Relaxed structures from a DFT study of an adlayer of CH3C on Si/Ti-terminated Ti5Si3(0001)

They can include metastable forms and reference structures, such as a clean host or a free molecule. Learned potentials proposed many of the starting structures, and made any amorphous part.

A slab (C20H30Si36Ti54, net moment 1 μB), relaxed in rev-vdW-DF2 with the first 48 atoms held:
140
Lattice="12.894 0 0 -6.447 11.1665 0 0 0 25" pbc="T T F"
Si 6.447 0.807 6
Si 2.525 1.458 6
Si 10.369 1.458 6
Ti 0 1.858 6
Ti 4.838 2.793 6
Ti 8.056 2.793 6
Si 0 4.529 6
Si 3.922 5.18 6
Si 8.972 5.18 6
Ti 6.447 5.58 6
Ti -1.609 6.515 6
Ti 1.609 6.515 6
Si 6.447 8.251 6
Si -2.525 8.902 6
Si 2.525 8.902 6
Ti 0 9.303 6
Ti -4.838 10.237 6
Ti 4.838 10.237 6
Ti 4.298 0 7.276
Ti 8.596 0 7.276
Ti -2.149 3.722 7.276
Ti 2.149 3.722 7.276
Ti -4.298 7.444 7.276
Ti 4.298 7.444 7.276
Ti 1.609 0.929 8.552
Ti 11.285 0.929 8.552
Ti 6.447 1.864 8.552
Si 3.922 2.264 8.552
Si 8.972 2.264 8.552
Si 0 2.915 8.552
Ti 4.838 4.651 8.552
Ti 8.056 4.651 8.552
Ti 0 5.586 8.552
Si -2.525 5.987 8.552
Si 2.525 5.987 8.552
Si 6.447 6.637 8.552
Ti -1.609 8.373 8.552
Ti 1.609 8.373 8.552
Ti 6.447 9.308 8.552
Si -3.922 9.709 8.552
Si 3.922 9.709 8.552
Si 0 10.36 8.552
Ti 4.298 0 9.829
Ti 8.596 0 9.829
Ti -2.149 3.722 9.829
Ti 2.149 3.722 9.829
Ti -4.298 7.444 9.829
Ti 4.298 7.444 9.829
Ti 8 2.887 10.935
Ti -1.586 6.616 10.941
Ti -4.892 10.324 10.935
Si 6.423 0.871 10.99
Ti 4.838 2.883 11.008
Si -0.005 4.58 10.985
Ti 1.559 6.608 10.956
Si 6.434 8.289 11.031
Ti 4.833 10.302 11.017
Ti -0.004 1.821 11.107
Ti 6.451 5.546 11.06
Ti -0.003 9.28 11.062
Si 2.609 1.479 11.194
Si 10.287 1.5 11.206
Si 3.838 5.244 11.225
Si 9.077 5.196 11.225
Si 2.603 8.925 11.213
Si -2.615 8.958 11.241
Ti 1.817 3.637 12.548
Ti 8.391 7.343 12.612
Ti 1.795 11.112 12.553
Ti 4.58 0.034 12.699
Ti -1.789 3.651 12.679
Ti 4.526 7.48 12.707
Si 8.852 2.211 13.192
Si 2.424 5.847 13.248
Si -2.394 5.942 13.223
Si -4.086 9.61 13.218
Ti 6.367 2.379 13.42
Ti 0.017 6.08 13.409
Si 3.848 2.39 13.484
Si 3.792 9.837 13.504
Ti 6.321 9.818 13.463
Si 6.517 6.086 13.575
Si 0.013 9.758 13.619
Si 0.109 2.321 13.745
Ti 1.998 0.716 13.76
Ti 10.956 0.988 13.761
Ti 4.523 4.716 13.816
Ti 1.964 8.149 13.802
Ti 8.541 4.561 13.915
Ti -2.078 8.288 13.908
C 6.455 7.865 14.044
C 6.465 0.398 14.062
C 0.061 4.132 14.085
C 10.011 2.934 14.426
C -3.592 6.639 14.445
C 3.531 6.698 14.438
C -2.895 10.39 14.378
C 6.474 4.447 14.584
C -0.052 8.13 14.61
C 0.033 0.687 14.72
C 6.679 0.934 15.463
H 6.8 2.061 15.481
C 0.117 4.704 15.485
H 0.208 5.834 15.484
C 6.553 8.405 15.453
H 6.348 9.519 15.508
H 2.697 0.688 15.792
H 10.33 1.195 15.792
C 10.135 2.32 15.799
C 9.172 6.069 15.836
C 3.13 7.137 15.817
H 2.428 8.048 15.831
C -3.187 10.86 15.77
H 7.623 0.571 15.908
H 4.666 4.544 15.911
H 8.793 4.988 15.896
H 7.554 8.289 15.896
H 1.016 4.381 16.04
C 5.811 4.529 15.956
C -0.67 8.222 15.998
H -1.813 8.274 15.99
H -0.784 4.491 16.085
H 5.799 7.992 16.142
H 5.853 0.736 16.164
C 0.023 0.669 16.268
H -2.275 11.121 16.328
H 9.2 2.375 16.383
H 10.948 2.748 16.406
H -2.765 6.014 16.382
H 2.592 6.374 16.406
H 3.976 7.513 16.412
H -3.786 10.164 16.383
H 6.064 5.431 16.54
H 8.438 6.604 16.46
H 6.006 3.642 16.58
H -0.472 7.34 16.632
H -0.38 9.125 16.561
H 0.801 0.012 16.69
H 11.962 0.296 16.682
H 0.194 1.667 16.707

A slab (C20H30Si36Ti54, net moment 1.1 μB), relaxed in rev-vdW-DF2 with the first 48 atoms held:
140
Lattice="12.894 0 0 -6.447 11.1665 0 0 0 25" pbc="T T F"
Si 6.447 0.807 6
Si 2.525 1.458 6
Si 10.369 1.458 6
Ti 0 1.858 6
Ti 4.838 2.793 6
Ti 8.056 2.793 6
Si 0 4.529 6
Si 3.922 5.18 6
Si 8.972 5.18 6
Ti 6.447 5.58 6
Ti -1.609 6.515 6
Ti 1.609 6.515 6
Si 6.447 8.251 6
Si -2.525 8.902 6
Si 2.525 8.902 6
Ti 0 9.303 6
Ti -4.838 10.237 6
Ti 4.838 10.237 6
Ti 4.298 0 7.276
Ti 8.596 0 7.276
Ti -2.149 3.722 7.276
Ti 2.149 3.722 7.276
Ti -4.298 7.444 7.276
Ti 4.298 7.444 7.276
Ti 1.609 0.929 8.552
Ti 11.285 0.929 8.552
Ti 6.447 1.864 8.552
Si 3.922 2.264 8.552
Si 8.972 2.264 8.552
Si 0 2.915 8.552
Ti 4.838 4.651 8.552
Ti 8.056 4.651 8.552
Ti 0 5.586 8.552
Si -2.525 5.987 8.552
Si 2.525 5.987 8.552
Si 6.447 6.637 8.552
Ti -1.609 8.373 8.552
Ti 1.609 8.373 8.552
Ti 6.447 9.308 8.552
Si -3.922 9.709 8.552
Si 3.922 9.709 8.552
Si 0 10.36 8.552
Ti 4.298 0 9.829
Ti 8.596 0 9.829
Ti -2.149 3.722 9.829
Ti 2.149 3.722 9.829
Ti -4.298 7.444 9.829
Ti 4.298 7.444 9.829
Ti -4.88 10.337 10.935
Si 6.455 0.848 11.041
Ti 4.852 2.861 10.988
Ti 8.058 2.86 11.009
Si 0.027 4.586 11.007
Ti 6.447 5.54 11.044
Ti -1.572 6.607 10.955
Ti 1.611 6.592 11.02
Si 6.449 8.297 10.984
Ti 4.868 10.322 10.956
Ti -0.002 1.832 11.058
Ti -0.002 9.281 11.073
Si 10.287 1.484 11.201
Si 3.836 5.198 11.164
Si 9.059 5.214 11.208
Si -2.624 8.926 11.223
Si 2.6 8.953 11.208
Si 2.605 1.502 11.254
Ti 4.583 7.37 12.514
Ti -1.809 3.663 12.556
Ti -1.967 11.097 12.604
Ti 8.364 0.035 12.715
Ti 1.89 3.741 12.746
Ti 8.288 7.358 12.652
Si -2.393 5.914 13.232
Si -4.048 9.639 13.207
Si 4.018 9.579 13.231
Si 4.069 2.168 13.346
Ti 6.566 2.371 13.445
Ti 6.436 9.801 13.395
Si 9.096 2.394 13.504
Ti 0.092 6.091 13.465
Si 2.604 6.105 13.527
Si -0.012 2.299 13.603
Si 6.364 6.076 13.595
Si -0.087 9.826 13.584
Ti 4.496 4.464 13.687
Ti 10.907 0.703 13.786
Ti 8.378 4.711 13.785
Ti 1.892 8.423 13.766
Ti 2.044 0.793 13.893
Ti -2.097 8.265 13.917
C 6.375 7.856 14.038
C 6.473 0.431 14.063
C -0.021 4.101 14.07
C 2.829 10.315 14.429
C -2.904 10.417 14.417
C 2.833 2.955 14.453
C -3.591 6.63 14.45
C -0.027 0.67 14.606
C 6.404 4.439 14.591
C -0.085 8.198 14.599
C 6.381 8.395 15.449
C 6.508 0.987 15.468
H 6.592 2.12 15.487
C -0.215 4.64 15.47
H -0.258 5.775 15.493
H 6.393 9.528 15.474
H 8.83 4.877 15.794
C 9.134 5.988 15.808
H 2.362 8.587 15.785
C 2.692 9.69 15.795
C -3.3 10.687 15.846
H 11.04 0.854 15.897
H -1.179 4.335 15.915
C 5.718 4.593 15.943
H 4.599 4.767 15.85
H 2.388 0.36 15.958
H 7.406 0.679 16.028
C 12.182 0.791 15.965
C 2.705 2.972 15.967
H 5.482 8.117 16.027
H 7.285 8.115 16.014
H -1.817 8.237 16.015
C -0.674 8.279 15.999
H 5.606 0.775 16.063
H 0.602 4.403 16.166
H 1.781 2.475 16.321
H 3.644 9.635 16.348
H -3.799 9.832 16.337
H 2.646 4.008 16.352
H -2.825 5.956 16.393
H 8.355 6.461 16.428
H 1.943 10.178 16.44
H -0.451 1.706 16.524
H 3.55 2.484 16.485
H 6.054 5.475 16.515
H -0.444 9.216 16.535
H -2.463 11.015 16.484
H 5.809 3.705 16.591
H -0.387 7.432 16.645
H 5.902 11.092 16.63

A slab (C20H30Si36Ti54, net moment 1.1 μB), relaxed in rev-vdW-DF2 with the first 48 atoms held:
140
Lattice="12.894 0 0 -6.447 11.1665 0 0 0 25" pbc="T T F"
Si 6.447 0.807 6
Si 2.525 1.458 6
Si 10.369 1.458 6
Ti 0 1.858 6
Ti 4.838 2.793 6
Ti 8.056 2.793 6
Si 0 4.529 6
Si 3.922 5.18 6
Si 8.972 5.18 6
Ti 6.447 5.58 6
Ti -1.609 6.515 6
Ti 1.609 6.515 6
Si 6.447 8.251 6
Si -2.525 8.902 6
Si 2.525 8.902 6
Ti 0 9.303 6
Ti -4.838 10.237 6
Ti 4.838 10.237 6
Ti 4.298 0 7.276
Ti 8.596 0 7.276
Ti -2.149 3.722 7.276
Ti 2.149 3.722 7.276
Ti -4.298 7.444 7.276
Ti 4.298 7.444 7.276
Ti 1.609 0.929 8.552
Ti 11.285 0.929 8.552
Ti 6.447 1.864 8.552
Si 3.922 2.264 8.552
Si 8.972 2.264 8.552
Si 0 2.915 8.552
Ti 4.838 4.651 8.552
Ti 8.056 4.651 8.552
Ti 0 5.586 8.552
Si -2.525 5.987 8.552
Si 2.525 5.987 8.552
Si 6.447 6.637 8.552
Ti -1.609 8.373 8.552
Ti 1.609 8.373 8.552
Ti 6.447 9.308 8.552
Si -3.922 9.709 8.552
Si 3.922 9.709 8.552
Si 0 10.36 8.552
Ti 4.298 0 9.829
Ti 8.596 0 9.829
Ti -2.149 3.722 9.829
Ti 2.149 3.722 9.829
Ti -4.298 7.444 9.829
Ti 4.298 7.444 9.829
Ti 4.879 2.877 10.938
Ti -1.567 6.597 10.949
Ti -4.865 10.329 10.94
Si 6.462 0.843 11.035
Ti 0.001 1.827 11.038
Ti 8.056 2.857 11.015
Si 0.028 4.582 10.998
Ti 1.61 6.602 11.009
Si 6.443 8.305 10.992
Ti 4.855 10.321 11.002
Ti 6.448 5.553 11.056
Ti -0.005 9.268 11.084
Si 2.616 1.502 11.229
Si 10.289 1.488 11.185
Si 3.838 5.204 11.18
Si 9.051 5.216 11.219
Si -2.625 8.915 11.224
Si 2.604 8.961 11.224
Ti 4.571 7.39 12.533
Ti -1.804 3.666 12.558
Ti -1.937 11.065 12.607
Ti 8.372 0.036 12.733
Ti 1.903 3.736 12.72
Ti 8.264 7.371 12.663
Si 4.098 2.169 13.211
Si -2.42 5.918 13.218
Si -4.042 9.664 13.216
Ti 0.066 6.079 13.404
Si 4.014 9.575 13.376
Ti 6.437 9.816 13.412
Ti 6.579 2.367 13.454
Si 9.098 2.405 13.523
Si 2.59 6.091 13.494
Si 0.028 2.302 13.56
Si 6.336 6.077 13.615
Si -0.081 9.81 13.614
Ti 10.96 0.741 13.701
Ti 4.458 4.444 13.747
Ti 8.365 4.716 13.813
Ti 1.89 8.398 13.766
Ti 2.098 0.84 13.909
Ti -2.107 8.267 13.923
C -0.001 4.097 14.038
C 6.444 0.427 14.073
C 6.379 7.862 14.057
C 2.882 2.876 14.408
C -2.861 10.359 14.447
C -3.586 6.632 14.455
C 2.833 10.429 14.48
C 0.018 0.677 14.571
C 6.378 4.438 14.613
C -0.049 8.139 14.575
C -0.161 4.621 15.449
C 6.341 1.004 15.468
H 6.513 2.127 15.486
H -0.367 5.734 15.463
C 6.377 8.413 15.464
H 6.411 9.548 15.484
C 2.722 2.375 15.817
H 8.777 4.917 15.825
C 9.138 6.01 15.821
C -2.717 9.801 15.84
H 5.349 0.87 15.924
H 11.217 1.196 15.915
H 2.329 1.302 15.908
H 4.536 4.648 15.869
C 0.61 8.108 15.945
H 1.75 8.078 15.895
H -2.358 8.713 15.905
C 12.308 0.911 15.959
H -1.049 4.205 15.958
C 5.675 4.56 15.958
H 7.267 8.122 16.046
H 5.463 8.159 16.032
C 2.851 10.58 15.994
H 0.728 4.487 16.087
H 7.119 0.644 16.156
H 9.345 0.477 16.296
H 3.665 2.335 16.388
H 1.985 2.953 16.397
H -2.811 5.94 16.386
H -3.669 9.771 16.396
H -1.965 10.329 16.448
H -0.135 1.762 16.498
H 5.944 5.468 16.525
H 8.393 6.522 16.452
H 0.38 7.193 16.514
H 3.703 10.063 16.469
H 1.943 10.189 16.475
H 12.354 0.027 16.618
H 5.821 3.687 16.616
H 0.376 8.976 16.587

A slab (C24H36Si36Ti54, net moment 1.1 μB), relaxed in rev-vdW-DF2 with the first 48 atoms held:
150
Lattice="12.894 0 0 -6.447 11.1665 0 0 0 25" pbc="T T F"
Si 6.447 0.807 6
Si 2.525 1.458 6
Si 10.369 1.458 6
Ti 0 1.858 6
Ti 4.838 2.793 6
Ti 8.056 2.793 6
Si 0 4.529 6
Si 3.922 5.18 6
Si 8.972 5.18 6
Ti 6.447 5.58 6
Ti -1.609 6.515 6
Ti 1.609 6.515 6
Si 6.447 8.251 6
Si -2.525 8.902 6
Si 2.525 8.902 6
Ti 0 9.303 6
Ti -4.838 10.237 6
Ti 4.838 10.237 6
Ti 4.298 0 7.276
Ti 8.596 0 7.276
Ti -2.149 3.722 7.276
Ti 2.149 3.722 7.276
Ti -4.298 7.444 7.276
Ti 4.298 7.444 7.276
Ti 1.609 0.929 8.552
Ti 11.285 0.929 8.552
Ti 6.447 1.864 8.552
Si 3.922 2.264 8.552
Si 8.972 2.264 8.552
Si 0 2.915 8.552
Ti 4.838 4.651 8.552
Ti 8.056 4.651 8.552
Ti 0 5.586 8.552
Si -2.525 5.987 8.552
Si 2.525 5.987 8.552
Si 6.447 6.637 8.552
Ti -1.609 8.373 8.552
Ti 1.609 8.373 8.552
Ti 6.447 9.308 8.552
Si -3.922 9.709 8.552
Si 3.922 9.709 8.552
Si 0 10.36 8.552
Ti 4.298 0 9.829
Ti 8.596 0 9.829
Ti -2.149 3.722 9.829
Ti 2.149 3.722 9.829
Ti -4.298 7.444 9.829
Ti 4.298 7.444 9.829
Ti 8.004 2.893 10.932
Ti 1.557 6.615 10.931
Ti -4.89 10.338 10.93
Si 6.444 0.85 11.013
Ti 4.844 2.877 10.979
Si -0.003 4.572 11.013
Ti -1.603 6.599 10.979
Si 6.444 8.294 11.013
Ti 4.844 10.321 10.98
Ti 0.001 1.825 11.054
Ti 6.448 5.547 11.055
Ti 0.001 9.269 11.055
Si 2.618 1.486 11.235
Si 10.277 1.497 11.223
Si 3.83 5.219 11.223
Si 9.065 5.209 11.235
Si -2.617 8.941 11.222
Si 2.618 8.931 11.235
Ti -1.893 3.677 12.655
Ti 1.912 3.65 12.652
Ti 4.553 7.399 12.654
Ti 8.358 7.373 12.653
Ti -1.893 11.121 12.654
Ti 1.911 11.095 12.653
Si 8.869 2.222 13.189
Si 2.422 5.943 13.189
Si -4.025 9.666 13.188
Si 4.027 2.238 13.314
Si -2.421 5.96 13.314
Si 4.025 9.682 13.315
Ti 6.451 2.379 13.393
Ti 0.004 6.1 13.393
Ti 6.45 9.823 13.393
Si 0.026 2.316 13.58
Si 6.473 6.037 13.581
Si 0.026 9.759 13.581
Ti 2.065 0.8 13.893
Ti 10.852 0.873 13.87
Ti 8.513 4.522 13.894
Ti 4.405 4.595 13.871
Ti 2.066 8.244 13.894
Ti -2.043 8.317 13.871
C 6.453 0.396 14.014
C 0.005 4.118 14.014
C 6.453 7.841 14.014
C 10.005 2.977 14.428
C 3.558 6.699 14.428
C -2.889 10.421 14.426
C 2.82 3.007 14.468
C -3.628 6.729 14.468
C 2.819 10.454 14.469
C -0.011 0.712 14.597
C 6.436 4.434 14.597
C -0.011 8.156 14.597
C 6.424 0.975 15.409
H 6.456 2.112 15.415
C -0.022 4.697 15.41
H 0.013 5.834 15.416
C 6.425 8.419 15.41
H 6.454 9.556 15.416
C 3.115 6.939 15.849
C -3.331 10.659 15.849
C 9.563 3.216 15.851
H 2.34 0.317 15.954
H 5.502 0.74 15.962
H 7.294 0.707 16.023
C 12.284 0.821 15.995
H 11.151 0.873 15.994
C 2.741 2.903 15.988
H 8.788 4.041 15.955
H 0.848 4.427 16.023
H -0.944 4.464 15.964
C 5.838 4.542 15.996
H 4.706 4.592 15.997
C -3.708 6.627 15.988
H 2.339 7.763 15.953
H 5.504 8.182 15.964
H 7.296 8.153 16.023
H -1.741 8.311 15.997
C -0.609 8.264 15.996
C 2.737 10.348 15.988
H 1.805 2.422 16.333
H 9.057 2.352 16.316
H 2.61 6.074 16.315
H 8.249 6.15 16.334
H -3.836 9.794 16.313
H 1.8 9.869 16.33
H 3.579 2.336 16.428
H -2.871 6.057 16.429
H 3.573 9.779 16.43
H 9.188 0.173 16.481
H -0.319 1.735 16.542
H 10.376 3.541 16.522
H 2.745 3.895 16.479
H 6.129 5.456 16.543
H 3.927 7.266 16.52
H -3.7 7.619 16.478
H -0.318 9.178 16.542
H -2.518 10.984 16.52
H 6.052 3.671 16.642
H -0.393 7.394 16.641
H 6.048 11.117 16.64

A slab (C24H36Si36Ti54, net moment 1.1 μB), relaxed in rev-vdW-DF2 with the first 48 atoms held:
150
Lattice="12.894 0 0 -6.447 11.1665 0 0 0 25" pbc="T T F"
Si 6.447 0.807 6
Si 2.525 1.458 6
Si 10.369 1.458 6
Ti 0 1.858 6
Ti 4.838 2.793 6
Ti 8.056 2.793 6
Si 0 4.529 6
Si 3.922 5.18 6
Si 8.972 5.18 6
Ti 6.447 5.58 6
Ti -1.609 6.515 6
Ti 1.609 6.515 6
Si 6.447 8.251 6
Si -2.525 8.902 6
Si 2.525 8.902 6
Ti 0 9.303 6
Ti -4.838 10.237 6
Ti 4.838 10.237 6
Ti 4.298 0 7.276
Ti 8.596 0 7.276
Ti -2.149 3.722 7.276
Ti 2.149 3.722 7.276
Ti -4.298 7.444 7.276
Ti 4.298 7.444 7.276
Ti 1.609 0.929 8.552
Ti 11.285 0.929 8.552
Ti 6.447 1.864 8.552
Si 3.922 2.264 8.552
Si 8.972 2.264 8.552
Si 0 2.915 8.552
Ti 4.838 4.651 8.552
Ti 8.056 4.651 8.552
Ti 0 5.586 8.552
Si -2.525 5.987 8.552
Si 2.525 5.987 8.552
Si 6.447 6.637 8.552
Ti -1.609 8.373 8.552
Ti 1.609 8.373 8.552
Ti 6.447 9.308 8.552
Si -3.922 9.709 8.552
Si 3.922 9.709 8.552
Si 0 10.36 8.552
Ti 4.298 0 9.829
Ti 8.596 0 9.829
Ti -2.149 3.722 9.829
Ti 2.149 3.722 9.829
Ti -4.298 7.444 9.829
Ti 4.298 7.444 9.829
Ti 4.885 2.894 10.927
Ti 8.009 2.894 10.926
Ti -1.562 6.616 10.926
Ti 1.562 6.615 10.927
Ti -4.885 10.338 10.927
Ti 4.885 10.338 10.926
Si 6.447 0.852 11.009
Si 0 4.574 11.009
Si 6.447 8.296 11.009
Ti 0.001 1.828 11.115
Ti 6.448 5.55 11.115
Ti 0.001 9.272 11.115
Si 2.619 1.498 11.227
Si 10.275 1.498 11.229
Si 3.829 5.22 11.229
Si 9.066 5.22 11.228
Si -2.619 8.942 11.229
Si 2.619 8.942 11.227
Ti -1.848 3.661 12.68
Ti 1.847 3.662 12.68
Ti 4.599 7.384 12.68
Ti 8.294 7.384 12.681
Ti -1.848 11.106 12.68
Ti 1.847 11.106 12.68
Si 4.032 2.258 13.177
Si 8.864 2.258 13.176
Si -2.415 5.98 13.176
Si 2.417 5.981 13.177
Si -4.031 9.703 13.177
Si 4.031 9.703 13.176
Ti 6.448 2.38 13.455
Ti 0 6.102 13.455
Ti 6.447 9.824 13.455
Si 0 2.273 13.695
Si 6.447 5.995 13.695
Si -0.001 9.717 13.695
Ti 2.101 0.861 13.902
Ti 10.792 0.861 13.904
Ti 4.345 4.583 13.903
Ti 8.549 4.583 13.903
Ti -2.102 8.305 13.903
Ti 2.101 8.305 13.903
C 6.447 0.385 14.071
C 0.001 4.108 14.071
C 6.448 7.83 14.071
C 2.881 2.946 14.443
C 10.012 2.946 14.445
C -3.566 6.667 14.444
C 3.565 6.669 14.446
C -2.882 10.391 14.445
C 2.881 10.39 14.444
C 0 0.654 14.685
C 6.447 4.377 14.686
C 0 8.099 14.686
C 6.445 0.959 15.467
H 6.44 2.095 15.477
C -0.003 4.681 15.467
H -0.012 5.817 15.477
C 6.444 8.404 15.467
H 6.439 9.539 15.477
C 2.81 2.376 15.837
C 10.083 2.376 15.839
C 3.636 6.098 15.84
C 9.258 6.097 15.838
C -2.813 9.82 15.839
C 2.81 9.82 15.838
H 2.517 1.277 15.897
H 10.374 1.277 15.899
H 3.926 4.999 15.899
H 8.962 5 15.898
H -2.522 8.722 15.899
H 2.515 8.722 15.898
H 5.545 0.707 16.052
H 7.345 0.712 16.054
H -0.903 4.426 16.052
H 0.898 4.437 16.054
H 5.544 8.15 16.051
H 7.344 8.157 16.055
C -0.003 0.627 16.241
C 6.445 4.349 16.241
C -0.003 8.071 16.241
H 3.783 2.374 16.36
H 9.11 2.376 16.362
H -2.663 6.094 16.359
H 2.663 6.099 16.363
H -3.785 9.822 16.362
H 3.783 9.817 16.36
H 2.068 2.876 16.481
H 10.826 2.874 16.483
H 4.38 6.596 16.483
H 8.517 6.599 16.482
H -2.068 10.318 16.483
H 2.068 10.321 16.482
H 0.872 0.095 16.659
H 12.013 0.098 16.656
H -0.003 1.632 16.695
H 5.564 3.824 16.656
H 7.317 3.812 16.658
H 6.451 5.353 16.696
H -0.886 7.548 16.656
H 0.867 7.532 16.659
H 0.004 9.076 16.696

A slab (C24H36Si36Ti54, net moment 1 μB), relaxed in rev-vdW-DF2 with the first 48 atoms held:
150
Lattice="12.894 0 0 -6.447 11.1665 0 0 0 25" pbc="T T F"
Si 6.447 0.807 6
Si 2.525 1.458 6
Si 10.369 1.458 6
Ti 0 1.858 6
Ti 4.838 2.793 6
Ti 8.056 2.793 6
Si 0 4.529 6
Si 3.922 5.18 6
Si 8.972 5.18 6
Ti 6.447 5.58 6
Ti -1.609 6.515 6
Ti 1.609 6.515 6
Si 6.447 8.251 6
Si -2.525 8.902 6
Si 2.525 8.902 6
Ti 0 9.303 6
Ti -4.838 10.237 6
Ti 4.838 10.237 6
Ti 4.298 0 7.276
Ti 8.596 0 7.276
Ti -2.149 3.722 7.276
Ti 2.149 3.722 7.276
Ti -4.298 7.444 7.276
Ti 4.298 7.444 7.276
Ti 1.609 0.929 8.552
Ti 11.285 0.929 8.552
Ti 6.447 1.864 8.552
Si 3.922 2.264 8.552
Si 8.972 2.264 8.552
Si 0 2.915 8.552
Ti 4.838 4.651 8.552
Ti 8.056 4.651 8.552
Ti 0 5.586 8.552
Si -2.525 5.987 8.552
Si 2.525 5.987 8.552
Si 6.447 6.637 8.552
Ti -1.609 8.373 8.552
Ti 1.609 8.373 8.552
Ti 6.447 9.308 8.552
Si -3.922 9.709 8.552
Si 3.922 9.709 8.552
Si 0 10.36 8.552
Ti 4.298 0 9.829
Ti 8.596 0 9.829
Ti -2.149 3.722 9.829
Ti 2.149 3.722 9.829
Ti -4.298 7.444 9.829
Ti 4.298 7.444 9.829
Ti 8.008 2.894 10.92
Ti -1.574 6.611 10.932
Ti 1.557 6.619 10.933
Ti -4.887 10.338 10.935
Si 6.445 0.858 11.009
Ti 4.849 2.883 10.976
Si 0.004 4.571 11.004
Ti 6.45 5.55 11.049
Si 6.443 8.295 11.017
Ti 4.849 10.319 10.978
Ti -0.003 1.815 11.115
Ti 0 9.279 11.071
Si 2.615 1.49 11.244
Si 10.274 1.493 11.226
Si 3.827 5.222 11.225
Si 9.073 5.213 11.218
Si -2.618 8.941 11.217
Si 2.611 8.938 11.243
Ti 8.349 7.364 12.643
Ti -1.883 11.118 12.641
Ti 1.868 3.645 12.681
Ti -1.84 3.661 12.658
Ti 4.546 7.407 12.664
Ti 1.882 11.117 12.668
Si 8.869 2.269 13.171
Si 2.422 5.944 13.185
Si -2.404 5.96 13.197
Si -4.03 9.656 13.191
Si 4.02 2.237 13.302
Si 4.001 9.694 13.293
Ti 6.45 2.387 13.404
Ti 0.013 6.085 13.41
Ti 6.441 9.825 13.43
Si 6.457 6.033 13.562
Si 0.005 9.754 13.611
Si 0.015 2.276 13.704
Ti 2.079 0.796 13.886
Ti 10.804 0.876 13.89
Ti 4.395 4.595 13.876
Ti 8.526 4.593 13.888
Ti 2.053 8.24 13.92
Ti -2.075 8.278 13.907
C 6.442 0.401 14.037
C 6.461 7.833 14.012
C -0.004 4.109 14.066
C 10.031 2.976 14.412
C -3.584 6.643 14.446
C 3.552 6.702 14.433
C -2.859 10.391 14.401
C 2.834 3.005 14.477
C 2.849 10.48 14.494
C 6.438 4.421 14.577
C -0.04 8.141 14.615
C -0.001 0.661 14.698
C 6.447 0.999 15.425
H 6.574 2.131 15.418
C -0.053 4.721 15.448
H 0.075 5.851 15.432
C 6.489 8.376 15.421
H 6.404 9.506 15.46
C 10.108 2.461 15.822
C 9.172 6.056 15.828
C -3.204 10.646 15.843
H 10.48 1.398 15.915
H 8.764 4.985 15.875
C 3.115 6.915 15.862
H 2.647 0.425 15.994
H 7.299 0.679 16.042
H 5.514 0.844 15.986
C 2.77 2.95 15.999
H -1.014 4.569 15.964
C 5.874 4.559 15.99
H 4.749 4.673 16.013
H 2.29 7.684 15.976
H 5.641 8.044 16.042
H -1.81 8.202 15.989
C -0.668 8.213 16.002
H 7.433 8.174 15.953
C 2.716 10.258 15.997
H 0.768 4.405 16.108
C -0.086 0.602 16.249
H 9.129 2.427 16.332
H 2.666 6.022 16.332
H 1.782 9.729 16.276
H -3.812 9.85 16.31
H 1.851 2.462 16.369
H -2.767 5.973 16.373
H 3.557 9.683 16.423
H 3.625 2.417 16.451
H 10.813 3.024 16.456
H 2.755 3.958 16.455
H 6.226 5.456 16.53
H 8.453 6.6 16.463
H 3.918 7.285 16.521
H -2.319 10.815 16.48
H 9.121 0.04 16.561
H 11.915 0.056 16.606
H 6.059 3.677 16.628
H -0.432 7.346 16.645
H -0.427 9.132 16.565
H 0.768 0.073 16.706
H -0.122 1.6 16.719
